Relaxed point defects in CuLiP2N4 (I-4)

Each is one defect in a periodic cell, named by the atoms that it adds and removes. Nearby atoms may have rearranged, and its site needn't be the most stable one. Unless it was free, the lattice is the bulk crystal's, which may come from another functional.

Li in place of one N atom (Cu12Li13N47P24, charge -4), loosely relaxed in r2SCAN:
96
Lattice="4.4629 -4.4629 7.5512 -4.4629 4.4629 7.5512 -4.4629 -8.9257 0" pbc="T T T"
P -3.241 -7.849 1.31
Li 0.052 -2.254 1.816
P -2.207 -4.435 1.912
Li -4.742 -6.535 2.206
N -3.315 -5.148 2.874
N -1.094 -3.716 2.869
N 0.854 -1.034 2.942
N -1.234 0.683 2.981
Cu -2.462 -7.146 3.334
P -4.423 -4.465 3.808
P 0.009 -4.467 3.837
Cu -2.229 -2.25 3.831
P -0.056 -0.189 3.809
N -3.741 -7.913 4.688
N -5.169 -5.617 4.701
N -0.692 -5.58 4.774
N -3.722 -3.358 4.779
N 0.715 -3.372 4.795
N -0.892 -1.143 4.914
Li -6.689 -4.454 5.332
Li -2.213 -8.932 5.487
P -4.435 -6.802 5.621
Li 2.219 -4.425 5.647
P 0.054 -6.695 5.68
Li -2.215 -4.531 5.657
P -4.491 -2.257 5.726
P -0.033 -2.264 5.703
Li -2.302 -0.053 5.683
N -5.596 -7.6 6.443
N -1.149 -11.844 6.529
N -3.311 -6.035 6.539
N -1.074 -7.454 6.625
N -5.647 -2.972 6.61
N 1.09 -1.497 6.642
N -3.245 2.942 6.579
N 1.134 -5.911 6.66
N -1.121 -3.033 6.678
N -3.36 -1.529 6.667
P -2.224 -11.152 7.539
P -6.527 -6.791 7.545
P -2.223 -6.716 7.521
Li -6.597 -4.519 7.456
Cu 4.369 -4.487 7.541
Cu 0.018 -8.955 7.556
Cu -4.455 -8.922 7.553
P 2.236 -6.674 7.58
Cu 0.019 -4.471 7.593
P -2.22 -2.257 7.591
P -6.817 -2.14 7.586
Cu -4.442 0.017 7.58
Cu -4.406 -4.465 7.844
N -5.695 -5.817 8.381
N -5.934 -1.003 8.443
N -2.937 1.044 8.438
N -1.503 -10.03 8.508
N -2.97 -7.802 8.51
N 1.485 -7.775 8.529
N -1.484 -5.6 8.488
N 2.964 -5.579 8.527
N -2.944 -3.356 8.539
N 1.516 -3.34 8.517
N -1.467 -1.151 8.54
P -2.236 -8.914 9.449
Li -0.015 -6.712 9.428
Li -4.481 -2.182 9.388
Li 0.022 -2.236 9.447
Li -4.421 -6.621 9.516
P -2.208 -4.489 9.468
P 2.227 -4.474 9.486
P -2.23 -0.007 9.457
N -3.347 -9.659 10.41
N -1.111 -8.193 10.421
N 1.069 -5.253 10.377
N -1.071 -3.713 10.381
N -5.246 -3.468 10.449
N -3.336 -0.731 10.414
N -1.117 0.745 10.4
N -3.236 -5.211 10.474
Cu -6.5 -6.39 10.992
P -4.48 -8.903 11.341
Cu -2.194 -6.694 11.328
P 0 -4.481 11.345
P -4.38 -4.323 11.335
Cu 2.188 -2.241 11.339
Cu -2.228 -2.227 11.37
N -5.16 -5.509 12.225
N -3.733 -7.786 12.26
N -0.722 -5.577 12.317
N 0.724 -3.368 12.296
N -0.723 -1.105 12.297
N -3.542 -3.363 12.458
P -4.466 -6.609 13.174
Li -2.148 -4.439 13.273
P 0.042 -2.217 13.25
N -3.318 -5.829 14.016
N -1.086 -2.934 14.2

Li in place of one N atom (Cu12Li13N47P24, charge +1, atomic moments summing to 0.8 μB), relaxed in r2SCAN:
96
Lattice="4.4629 -4.4629 7.5512 -4.4629 4.4629 7.5512 -4.4629 -8.9257 0" pbc="T T T"
P -2.182 -4.46 1.851
Li 0.014 -2.273 1.871
N -3.315 -5.213 2.791
N -1.088 -3.718 2.821
N -1.081 0.664 2.828
N -3.331 -9.815 2.933
Li -4.516 -6.7 3.049
Cu -2.156 -6.717 3.675
P 0.015 -4.479 3.767
P -4.418 -4.426 3.755
Cu -2.193 -2.239 3.758
P 0.006 -0.107 3.807
N -3.729 -7.827 4.679
N -5.162 -5.602 4.652
N -0.748 -5.583 4.705
N -3.655 -3.354 4.701
N 0.76 -3.387 4.74
N -0.758 -1.153 4.783
Li -2.225 -8.938 5.633
P 0.003 -6.704 5.639
Li -6.66 -4.466 5.639
P -4.405 -2.228 5.632
P -4.446 -6.711 5.663
Li -2.206 -4.478 5.675
Li 2.243 -4.482 5.662
P 0.013 -2.281 5.692
Li -2.222 -0.013 5.675
N -5.534 -2.982 6.542
N -5.572 -7.449 6.585
N -1.121 -7.446 6.58
N -3.338 -5.956 6.594
N 1.127 -5.964 6.585
N -1.095 -3.016 6.637
N -3.305 -1.495 6.594
N 1.155 -1.519 6.602
N -3.323 2.965 6.593
N -1 -11.891 6.699
Cu 0.014 -8.878 7.502
P -2.223 -6.701 7.539
P 2.239 -6.714 7.523
P -6.632 -2.213 7.484
Cu -4.418 0.011 7.53
P -2.217 -11.163 7.57
Cu -4.446 -8.937 7.553
P -6.673 -6.708 7.551
Cu -4.504 -4.468 7.561
Cu 0.025 -4.495 7.554
P -2.215 -2.25 7.556
Li 0.182 -11.223 8.397
N -5.878 -1.084 8.444
N -1.453 -10.05 8.512
N -2.961 -7.821 8.482
N 1.501 -7.814 8.48
N -5.953 -5.598 8.498
N -1.48 -5.593 8.486
N 2.991 -5.608 8.473
N -2.978 -3.357 8.491
N 1.518 -3.359 8.503
N -1.463 -1.134 8.493
N -2.957 1.098 8.482
P -2.208 -8.917 9.44
Li -4.459 -6.697 9.428
Li 0.015 -6.692 9.406
P -6.799 -4.489 9.436
P -2.23 -4.476 9.43
P 2.246 -4.503 9.425
Li -4.466 -2.261 9.429
Li 0.008 -2.241 9.431
P -2.216 -0.018 9.432
N -3.323 -9.668 10.378
N -1.081 -8.166 10.372
N -3.35 -5.222 10.37
N 1.128 -5.233 10.363
N -5.605 -3.75 10.363
N -1.102 -3.732 10.369
N -3.337 -0.76 10.374
N -1.095 0.732 10.374
P -4.445 -8.928 11.319
Cu -2.214 -6.689 11.315
P -4.475 -4.473 11.302
P 0.016 -4.478 11.301
Cu -2.218 -2.242 11.313
Cu 2.154 -2.246 11.338
Cu -2.209 2.152 11.369
N -0.711 -5.589 12.249
N -3.724 -3.354 12.239
N -3.693 -7.815 12.264
N -5.219 -5.595 12.254
N 0.761 -3.37 12.26
N -0.726 -1.116 12.265
Li -2.202 -4.441 13.132
P -4.417 -6.67 13.182
P 0.011 -2.249 13.194
N -3.301 -5.862 14.073
N -1.107 -2.992 14.131
Cu -0.006 -0.108 14.998

Li in place of one N atom (Cu12Li13N47P24, charge -1, atomic moments summing to 0.5 μB), loosely relaxed in r2SCAN:
96
Lattice="4.4629 -4.4629 7.5512 -4.4629 4.4629 7.5512 -4.4629 -8.9257 0" pbc="T T T"
Cu -4.467 -8.918 0.133
Li -4.191 -6.916 1.76
P -2.186 -4.425 1.866
Li 0.012 -2.215 1.911
N -3.3 -5.21 2.8
N -1.104 -3.681 2.857
N -1.077 0.686 2.885
N -3.367 -9.852 3.051
Cu -2.281 -6.767 3.672
P -4.389 -4.494 3.771
P -0.022 -4.459 3.809
Cu -2.217 -2.221 3.813
Cu -2.179 2.172 3.775
P 0.001 -0.08 3.874
N -5.139 -5.614 4.708
N -0.787 -5.571 4.732
N -3.678 -3.369 4.729
N -3.713 -7.863 4.795
N 0.725 -3.383 4.796
N -0.796 -1.132 4.851
Li -2.232 -8.946 5.67
P -4.443 -6.723 5.696
P -0.024 -6.689 5.658
Li -2.227 -4.474 5.711
Li 2.242 -4.443 5.709
P -0.008 -2.26 5.738
P -4.45 -2.243 5.661
Li -2.253 0.004 5.712
N -1.06 -11.865 6.644
N -5.579 -7.447 6.633
N -1.125 -7.439 6.623
N -3.346 -5.955 6.646
N 1.101 -5.94 6.604
N -5.607 -2.944 6.56
N -3.336 -1.5 6.616
N -3.322 2.973 6.572
N -1.117 -3.009 6.684
N 1.126 -1.508 6.663
Li -6.777 -4.344 7.095
P 2.213 -6.686 7.545
P -6.795 -2.115 7.527
Cu -4.433 0.051 7.531
P -2.192 -11.152 7.59
Cu -4.453 -8.93 7.599
Cu 0.014 -8.942 7.553
P -2.227 -6.698 7.578
Cu 0.022 -4.474 7.6
Cu -4.452 -4.444 7.617
P -2.246 -2.239 7.582
P -2.231 2.227 7.574
N -5.891 -0.99 8.418
N -1.455 -10.036 8.537
N -2.963 -7.808 8.539
N 1.47 -7.775 8.511
N -1.488 -5.581 8.525
N 2.964 -5.596 8.501
N -6.006 -5.545 8.497
N -2.994 -3.338 8.534
N 1.53 -3.341 8.536
N -1.502 -1.119 8.52
N -2.993 1.115 8.498
Li -4.512 -6.64 9.445
Li -4.569 -2.251 9.42
P -2.211 -8.928 9.472
Li 0.005 -6.691 9.473
P -2.247 -4.464 9.467
P 2.266 -4.477 9.468
P -7.02 -4.42 9.473
Li 0.008 -2.227 9.455
P -2.266 -0.003 9.45
N -3.328 -9.655 10.442
N -3.362 -5.203 10.403
N 1.125 -5.211 10.391
N -5.623 -3.736 10.371
N -1.111 -3.714 10.393
N -3.376 -0.74 10.402
N -1.128 0.743 10.367
N -1.105 -8.2 10.454
Cu -2.223 -6.624 11.31
P 0.015 -4.458 11.324
P -4.524 -4.44 11.308
Cu -2.252 -2.223 11.334
P -0.03 0.028 11.331
Cu -2.211 2.137 11.396
N -3.751 -7.768 12.249
N -5.259 -5.564 12.254
N -0.707 -5.574 12.264
N -3.747 -3.327 12.259
N 0.746 -3.332 12.262
N -0.757 -1.09 12.277
Li -2.184 -8.879 12.459
Li -2.206 -4.389 13.101
P -4.455 -6.616 13.199
P -0.002 -2.213 13.206
N -3.302 -5.757 13.961
N -1.131 -2.948 14.135

Li in place of one N atom (Cu12Li13N47P24, charge -3, atomic moments summing to 0.7 μB), loosely relaxed in r2SCAN:
96
Lattice="4.4629 -4.4629 7.5512 -4.4629 4.4629 7.5512 -4.4629 -8.9257 0" pbc="T T T"
P -3.222 -7.926 1.359
Li 0.07 -2.229 1.823
P -2.2 -4.425 1.917
Li -4.742 -6.541 2.208
N -3.551 -9.821 2.86
N -3.309 -5.152 2.877
N -1.086 -3.703 2.867
N -1.241 0.699 2.978
Cu -2.403 -7.045 3.324
P -4.426 -4.461 3.811
P 0.018 -4.467 3.826
Cu -2.23 -2.244 3.822
P -0.044 -0.138 3.795
N -3.728 -7.883 4.679
N -5.168 -5.615 4.7
N -0.699 -5.577 4.763
N -3.719 -3.355 4.777
N 0.742 -3.362 4.769
N -0.84 -1.148 4.858
Li -6.698 -4.472 5.283
Li -2.219 -8.93 5.53
P -4.438 -6.792 5.628
Li -2.284 -0.061 5.647
P 0.046 -6.696 5.68
Li -2.212 -4.519 5.665
Li 2.219 -4.437 5.65
P -4.48 -2.251 5.723
P -0.01 -2.261 5.691
N -5.596 -7.608 6.436
N -3.314 -6.026 6.545
N -1.141 -11.873 6.565
N -1.083 -7.454 6.622
N -5.63 -2.971 6.628
N 1.108 -1.495 6.633
N -3.252 2.937 6.574
N 1.128 -5.917 6.656
N -1.109 -3.02 6.658
N -3.347 -1.522 6.657
Li -6.592 -4.535 7.392
Cu -4.453 -8.926 7.549
P -6.53 -6.795 7.538
P -2.226 -6.715 7.529
Cu 4.379 -4.494 7.532
Cu 0.009 -8.942 7.571
P 2.233 -6.673 7.58
Cu 0.01 -4.472 7.586
P -2.21 -2.254 7.584
P -6.76 -2.158 7.618
P 2.233 -2.233 7.554
Cu -4.436 0.02 7.575
Cu -4.381 -4.49 7.795
N -5.702 -5.807 8.363
N -2.937 1.046 8.441
N -1.504 -10.036 8.518
N -2.973 -7.805 8.511
N 1.487 -7.779 8.531
N -1.487 -5.6 8.493
N 2.957 -5.575 8.531
N -2.942 -3.355 8.529
N 1.5 -3.341 8.524
N -1.459 -1.15 8.537
N -5.915 -1.012 8.468
Li -0.018 -6.71 9.431
Li -4.451 -2.202 9.41
P -2.238 -8.914 9.454
Li -4.441 -6.627 9.505
P -2.219 -4.489 9.468
P 2.212 -4.474 9.49
Li 0.013 -2.237 9.464
P -2.227 -0.009 9.453
N -3.35 -9.654 10.417
N -1.112 -8.191 10.424
N 1.063 -5.254 10.385
N -1.086 -3.72 10.387
N -5.297 -3.504 10.438
N -3.335 -0.74 10.408
N -1.125 0.75 10.407
N -3.264 -5.211 10.466
Cu -6.558 -6.399 11.031
Cu -2.212 -6.687 11.339
P -0.013 -4.483 11.349
P -4.41 -4.345 11.337
Cu 2.174 -2.238 11.341
P -0.026 0.023 11.345
Cu -2.231 -2.234 11.371
N -3.738 -7.789 12.272
N -0.736 -5.582 12.322
N -5.168 -5.523 12.257
N 0.716 -3.373 12.295
N -0.732 -1.107 12.298
N -3.57 -3.369 12.435
P -4.469 -6.631 13.202
P 0.033 -2.223 13.247
Li -2.177 -4.454 13.286
N -3.336 -5.877 14.101
N -1.094 -2.94 14.201

Li in place of one P atom (Cu12Li13N48P23, charge -4), relaxed in r2SCAN:
96
Lattice="4.4629 -4.4629 7.5512 -4.4629 4.4629 7.5512 -4.4629 -8.9257 0" pbc="T T T"
P -2.252 -4.457 1.903
Li -0.049 -2.249 1.88
Li -4.462 -6.694 2.046
N -3.382 -9.785 2.694
N -3.381 -5.153 2.815
N -1.116 -3.723 2.84
N -1.082 0.691 2.817
Cu -2.247 -11.14 3.76
P -4.353 -8.946 3.767
P -0.011 -4.469 3.791
P -4.574 -4.442 3.767
Cu -2.231 -2.231 3.813
Cu -6.565 -6.793 3.921
Cu -2.358 -6.596 3.919
N -3.532 -7.967 4.604
N -5.393 -5.42 4.604
N -0.76 -5.583 4.714
N 0.745 -3.374 4.749
N -3.739 -3.301 4.677
N -0.722 -1.161 4.678
Li -2.297 -4.454 5.629
Li 2.247 -4.459 5.641
Li -2.168 -0.01 5.627
Li -2.253 -8.85 5.708
Li -4.465 -6.694 5.661
P -0.018 -6.701 5.658
Li -6.673 -4.539 5.708
P -4.456 -2.238 5.67
P -0.007 -2.226 5.672
N -1.12 -11.9 6.606
N 1.136 -5.94 6.569
N -5.582 -2.964 6.624
N -1.118 -2.968 6.63
N -3.346 -1.497 6.632
N 1.117 -1.499 6.628
N -1.069 -7.419 6.653
N -3.177 -5.75 6.689
N -1.288 1.285 6.688
N -3.396 2.955 6.655
Cu -4.385 -8.813 7.397
Cu -4.538 -4.57 7.399
Cu 0 -8.925 7.532
P 2.231 -6.694 7.524
P -2.217 -6.574 7.541
P -2.247 2.111 7.54
P -2.227 -11.149 7.568
Cu -0.001 -4.461 7.576
P -6.699 -2.239 7.567
P -2.231 -2.232 7.593
Cu -4.461 -0.002 7.576
N -5.973 -5.623 8.45
N -1.48 -10.041 8.502
N -2.95 -7.766 8.451
N 1.505 -7.798 8.478
N 2.96 -5.589 8.477
N -7.443 -3.348 8.501
N -2.951 -3.337 8.545
N 1.499 -3.346 8.509
N -5.96 -1.115 8.507
N -1.513 -1.125 8.545
N -1.373 -5.58 8.618
N -3.088 1.118 8.619
Li -4.462 -6.695 9.271
P -2.226 -8.857 9.401
Li 0.048 -6.679 9.432
P -6.7 -4.533 9.399
Li -4.48 -2.268 9.447
Li 0.014 -2.196 9.446
P -2.197 -4.462 9.457
P 2.253 -4.469 9.455
P -2.267 -0.002 9.458
N -1.083 -8.066 10.248
N -3.36 -9.611 10.322
N -5.568 -3.78 10.324
N -3.327 -5.215 10.393
N 1.115 -5.204 10.389
N -1.103 -3.693 10.424
N -3.362 -0.772 10.424
N -1.137 0.751 10.396
P -4.444 -8.912 11.294
Cu -2.216 -6.709 11.312
P -4.482 -4.477 11.294
P 0.011 -4.456 11.342
Cu -2.231 -2.231 11.347
N -3.714 -7.808 12.27
N -5.211 -5.58 12.27
N -0.744 -5.55 12.3
N -3.741 -3.357 12.253
N 0.761 -3.341 12.264
N -0.72 -1.105 12.254
P -4.464 -6.695 13.209
Li -2.249 -4.467 13.192
P 0.018 -2.226 13.21
N -1.137 -2.987 14.118
N -3.345 -5.952 14.159
Cu -4.462 -8.924 15.082

Li in place of one P atom (Cu12Li13N48P23, charge -3, atomic moments summing to 0.9 μB), relaxed in r2SCAN:
96
Lattice="4.4629 -4.4629 7.5512 -4.4629 4.4629 7.5512 -4.4629 -8.9257 0" pbc="T T T"
P -2.252 -4.458 1.906
Li -0.05 -2.251 1.885
Li -4.462 -6.695 2.023
N -3.382 -9.781 2.693
N -3.378 -5.161 2.829
N -1.114 -3.727 2.843
N -1.089 0.701 2.836
Cu -2.242 -11.143 3.755
P -4.359 -8.953 3.77
P -0.004 -4.474 3.784
P -4.569 -4.434 3.767
Cu -2.23 -2.231 3.812
Cu -6.577 -6.746 3.941
Cu -2.358 -6.631 3.94
N -3.538 -7.979 4.623
N -5.388 -5.41 4.62
N -0.753 -5.591 4.707
N 0.755 -3.38 4.744
N -3.741 -3.298 4.681
N -0.721 -1.164 4.684
Li -2.28 -4.451 5.621
Li 2.249 -4.461 5.649
Li -2.186 -0.013 5.62
Li -2.238 -8.876 5.705
Li -4.463 -6.693 5.658
P -0.008 -6.703 5.663
Li -6.687 -4.513 5.706
P -4.462 -2.225 5.663
P -0.001 -2.24 5.664
N -1.121 -11.9 6.606
N -1.071 -7.423 6.648
N 1.136 -5.939 6.577
N -5.574 -2.964 6.632
N -1.118 -2.977 6.62
N -3.346 -1.489 6.621
N 1.111 -1.502 6.635
N -3.392 2.959 6.649
N -5.754 -7.63 6.679
N -3.173 -5.759 6.682
Cu -4.439 -8.826 7.388
Cu -4.495 -4.564 7.382
Cu 0.003 -8.925 7.536
P 2.232 -6.693 7.534
P -2.211 -6.587 7.543
P -2.253 2.124 7.543
P -2.225 -11.153 7.571
Cu -0.001 -4.463 7.578
P -6.7 -2.236 7.571
P -2.232 -2.233 7.573
Cu -4.46 0.001 7.577
N -2.963 -7.779 8.443
N -5.962 -5.61 8.442
N -1.48 -10.042 8.502
N 1.503 -7.798 8.487
N 2.963 -5.588 8.487
N -7.443 -3.347 8.502
N -2.961 -3.343 8.521
N 1.5 -3.347 8.515
N -5.96 -1.115 8.513
N -1.501 -1.117 8.517
N -1.382 -5.588 8.617
N -3.08 1.126 8.617
Li -4.462 -6.693 9.301
P -2.225 -8.864 9.401
Li 0.048 -6.676 9.434
P -6.701 -4.527 9.402
Li -4.476 -2.262 9.445
Li 0.011 -2.202 9.442
P -2.201 -4.464 9.453
P 2.253 -4.468 9.46
P -2.263 0 9.454
N -1.084 -8.069 10.246
N -3.349 -9.628 10.335
N -5.577 -3.766 10.337
N -3.337 -5.211 10.383
N 1.113 -5.201 10.392
N -1.108 -3.688 10.413
N -3.353 -0.776 10.413
N -1.125 0.747 10.385
P -4.444 -8.915 11.299
Cu -2.22 -6.706 11.307
P -4.481 -4.474 11.299
P 0.005 -4.452 11.335
Cu -2.23 -2.232 11.343
N -3.712 -7.808 12.269
N -5.211 -5.581 12.269
N -0.754 -5.544 12.296
N -3.735 -3.359 12.256
N 0.756 -3.333 12.256
N -0.725 -1.103 12.257
P -4.463 -6.695 13.21
Li -2.251 -4.465 13.201
P 0.008 -2.224 13.215
N -1.137 -2.987 14.126
N -3.343 -5.953 14.16
Cu -0.002 0.002 15.085

Cu in place of one N atom (Cu13Li12N47P24, charge +2), loosely relaxed in r2SCAN:
96
Lattice="4.4629 -4.4629 7.5512 -4.4629 4.4629 7.5512 -4.4629 -8.9257 0" pbc="T T T"
Cu -3.636 -7.746 1.097
P -2.217 -4.438 1.874
Li 0.01 -2.265 1.866
Li -4.874 -6.362 2.452
N -0.98 0.705 2.728
N -3.316 -5.192 2.834
N -1.093 -3.708 2.812
N -3.289 -9.82 2.953
Cu -2.235 -6.729 3.621
P 0.001 -4.481 3.758
P -4.424 -4.429 3.79
Cu -2.201 -2.246 3.764
P 0.038 -0.052 3.81
Cu -2.281 2.215 3.833
N -3.689 -7.833 4.708
N -5.176 -5.607 4.665
N -0.754 -5.596 4.688
N -3.674 -3.353 4.743
N 0.743 -3.37 4.72
N -0.752 -1.122 4.745
P 0 -6.703 5.639
Li 2.176 -4.493 5.6
Li -2.205 -8.933 5.656
P -4.434 -6.709 5.653
Li -6.665 -4.47 5.658
Li -2.2 -4.477 5.672
P -4.42 -2.219 5.66
P 0.009 -2.25 5.677
Li -2.207 -0.02 5.684
N -1.038 -11.879 6.628
N -5.558 -7.452 6.59
N -1.114 -7.45 6.582
N 1.128 -5.964 6.577
N -3.334 -5.947 6.594
N -5.567 -2.964 6.584
N -1.098 -2.993 6.618
N -3.32 -1.483 6.623
N 1.155 -1.502 6.595
N -3.322 2.947 6.599
P -6.663 -2.115 7.449
Cu 0.004 -8.943 7.525
P -2.214 -6.694 7.534
P 2.225 -6.732 7.515
Cu 0.031 -4.477 7.537
Cu -4.424 0.005 7.543
P -2.204 2.198 7.545
P -2.204 -11.149 7.558
Cu -4.437 -8.936 7.552
Cu -4.488 -4.456 7.555
P -2.207 -2.242 7.56
N -1.464 -10.034 8.506
N -2.963 -7.803 8.488
N 1.477 -7.818 8.475
N -5.92 -5.607 8.49
N -1.458 -5.588 8.479
N 2.992 -5.627 8.453
N -2.961 -3.357 8.492
N 1.537 -3.359 8.483
N -5.914 -1.076 8.463
N -1.452 -1.13 8.498
N -2.947 1.103 8.499
P -2.219 -8.903 9.438
Li -4.419 -6.714 9.449
Li 0.021 -6.693 9.413
P -2.199 -4.473 9.425
P 2.272 -4.496 9.397
Li -4.451 -2.247 9.41
Li 0.029 -2.242 9.42
P -2.207 -0.023 9.442
P -6.645 -4.598 9.554
N -3.322 -9.677 10.381
N -1.082 -8.174 10.384
N -3.313 -5.22 10.376
N 1.179 -5.217 10.371
N -5.541 -3.739 10.386
N -1.073 -3.73 10.368
N -3.336 -0.76 10.375
N -1.092 0.728 10.394
P -4.433 -8.938 11.326
Cu -2.197 -6.697 11.327
P -4.412 -4.472 11.324
P 0.043 -4.483 11.297
Cu -2.199 -2.237 11.307
Cu -2.216 2.13 11.389
N -5.205 -5.588 12.229
N -0.699 -5.588 12.245
N -3.684 -7.816 12.263
N 0.787 -3.381 12.26
N -3.695 -3.347 12.253
N -0.715 -1.123 12.29
Li -2.176 -4.42 13.095
P -4.419 -6.664 13.165
P 0.023 -2.281 13.198
N -3.302 -5.835 14.025
N -1.106 -3.021 14.134
Cu -0.234 -0.178 14.719

Cu in place of one N atom (Cu13Li12N47P24, charge -2), loosely relaxed in r2SCAN:
96
Lattice="4.4629 -4.4629 7.5512 -4.4629 4.4629 7.5512 -4.4629 -8.9257 0" pbc="T T T"
Cu -3.567 -7.702 1.223
P -2.202 -4.387 1.884
Li 0.053 -2.214 1.876
Li -4.752 -6.302 2.316
N -0.977 0.692 2.743
N -1.075 -3.654 2.84
N -3.301 -5.048 2.897
N -3.271 -9.936 3.1
Cu -2.54 -6.89 3.342
P -0.009 -4.466 3.786
P -4.438 -4.386 3.822
Cu -2.233 -2.226 3.808
P 0.074 -0.079 3.809
Cu -2.219 2.202 3.792
N -5.184 -5.584 4.689
N -0.763 -5.589 4.68
N -3.707 -7.853 4.765
N 0.721 -3.394 4.79
N -3.732 -3.308 4.807
N -0.783 -1.115 4.779
Li -2.202 -8.955 5.59
P -0.015 -6.698 5.602
Li -2.232 -4.478 5.636
Li 2.252 -4.474 5.648
P -4.441 -6.708 5.657
P -4.493 -2.189 5.742
P -0.017 -2.245 5.69
Li -2.223 -0.008 5.689
Li -6.739 -4.38 5.845
N -1.119 -11.852 6.538
N -5.552 -7.469 6.593
N -1.127 -7.442 6.56
N 1.113 -5.956 6.555
N -3.345 -5.931 6.596
N -1.13 -2.995 6.635
N -3.329 -1.46 6.646
N 1.105 -1.489 6.627
N -3.281 2.873 6.556
N -5.627 -2.886 6.665
P -2.193 -11.141 7.524
Cu 0.013 -8.938 7.513
P -2.224 -6.685 7.513
P 2.218 -6.714 7.493
Cu 0.043 -4.465 7.54
Cu -4.449 -8.93 7.555
P -6.644 -6.734 7.569
Cu -4.592 -4.418 7.596
P -2.238 -2.242 7.576
P -6.887 -2.088 7.556
Cu -4.45 0.036 7.576
N 2.977 -5.62 8.428
N -5.928 -0.976 8.446
N -1.483 -10 8.476
N -2.967 -7.779 8.488
N 1.464 -7.769 8.478
N -1.458 -5.583 8.457
N -2.977 -3.363 8.51
N 1.552 -3.342 8.486
N -1.47 -1.148 8.523
N -2.956 1.078 8.489
N -5.89 -5.703 8.563
P -2.222 -8.89 9.429
Li 0.016 -6.688 9.412
P -2.201 -4.482 9.424
P 2.302 -4.489 9.389
Li -4.579 -2.257 9.405
Li 0.041 -2.238 9.415
Li -4.43 -6.708 9.483
P -2.225 -0.024 9.452
P -6.774 -4.601 9.555
N 1.172 -5.22 10.349
N -1.059 -3.732 10.343
N -3.315 -9.674 10.367
N -1.099 -8.156 10.385
N -3.256 -5.248 10.401
N -5.496 -3.826 10.362
N -3.349 -0.751 10.394
N -1.081 0.701 10.38
P -4.423 -8.94 11.33
Cu -2.182 -6.708 11.329
P -4.411 -4.498 11.307
P 0.048 -4.484 11.289
Cu -2.208 -2.245 11.307
Cu -2.16 2.031 11.421
N -5.191 -5.604 12.208
N 0.791 -3.372 12.225
N -3.698 -3.344 12.238
N -0.701 -1.145 12.25
N -3.688 -7.824 12.263
N -0.7 -5.554 12.264
Li -2.183 -4.411 13.09
P -4.425 -6.655 13.175
P 0.035 -2.273 13.196
N -3.304 -5.749 13.923
N -1.123 -3 14.1
Cu -0.021 -0.202 14.92

Cu in place of one N atom (Cu13Li12N47P24, charge -4), loosely relaxed in r2SCAN:
96
Lattice="4.4629 -4.4629 7.5512 -4.4629 4.4629 7.5512 -4.4629 -8.9257 0" pbc="T T T"
Cu -4.433 -8.797 0.118
P -3.281 -6.868 0.432
Li 0.117 -2.192 1.83
P -2.073 -4.422 1.855
P -2.631 -8.313 2.229
Li -4.56 -6.615 2.229
N -3.255 -5.107 2.825
N -3.356 -9.726 2.933
N -1.064 -3.602 2.923
N -1.181 0.696 2.954
P -4.375 -4.427 3.742
Cu -2.245 -6.573 3.785
P 0.023 -4.426 3.789
Cu -2.19 -2.151 3.761
P -0.019 -0.068 3.838
N -5.116 -5.618 4.624
N -3.608 -3.28 4.59
N -0.693 -5.562 4.748
N -3.689 -7.896 4.763
N 0.774 -3.36 4.784
N -0.775 -1.146 4.804
Li -6.699 -4.488 5.456
Li -2.209 -8.949 5.637
P -4.439 -6.748 5.611
Li 2.227 -4.486 5.627
Li -2.211 -4.446 5.579
Li -2.284 -0.054 5.632
P 0.047 -6.699 5.668
P -4.464 -2.342 5.655
P -0.003 -2.262 5.705
N -5.455 -3.293 6.328
N -5.602 -7.551 6.427
N -1.274 -11.887 6.462
N -3.274 -6.022 6.52
N -3.293 2.931 6.547
N -1.067 -7.449 6.624
N 1.146 -5.927 6.616
N -1.113 -3.024 6.642
N -3.333 -1.53 6.583
N 1.067 -1.475 6.661
Cu -4.183 -4.511 7.436
Cu -4.488 -8.891 7.537
P -6.577 -6.717 7.486
P -2.209 -6.715 7.536
P -2.247 -2.247 7.545
P 2.22 -2.235 7.538
Cu 0.059 -8.937 7.567
P 2.261 -6.674 7.563
Cu 0.017 -4.483 7.572
Cu -4.396 0.031 7.577
Cu -6.391 -3.971 7.814
N -5.697 -5.739 8.307
N -2.923 1.1 8.426
N -1.518 -10.046 8.495
N -2.975 -7.806 8.49
N 1.518 -7.734 8.534
N -1.488 -5.597 8.501
N 3.022 -5.534 8.479
N -2.967 -3.345 8.521
N 1.5 -3.337 8.524
N -1.485 -1.148 8.498
N -5.762 -0.937 8.517
Li -4.637 -2.274 9.268
P -2.229 -8.926 9.434
Li 0.016 -6.717 9.448
Li -0.009 -2.247 9.439
P -2.249 -0.006 9.407
Li -4.49 -6.646 9.459
P -2.247 -4.481 9.451
P 2.243 -4.466 9.462
N 1.083 -5.218 10.342
N -1.116 0.721 10.348
N -3.356 -9.674 10.373
N -1.108 -8.192 10.377
N -3.353 -5.2 10.402
N -1.115 -3.736 10.375
N -3.329 -0.727 10.406
N -5.555 -3.614 10.524
Cu -2.223 2.216 11.207
P -0.021 -4.502 11.329
P -4.477 -4.432 11.341
Cu -2.252 -2.253 11.329
Cu 2.202 -2.214 11.331
P -0.024 -0.009 11.306
Cu -2.239 -6.697 11.355
N -3.777 -7.812 12.223
N -5.266 -5.575 12.192
N 0.722 -3.376 12.247
N -0.731 -5.609 12.274
N -3.655 -3.382 12.335
N -0.739 -1.133 12.254
P -4.553 -6.684 13.145
P 0.024 -2.246 13.212
Li -2.152 -4.646 13.47
N -3.485 -5.944 14.059
N -1.11 -2.94 14.149
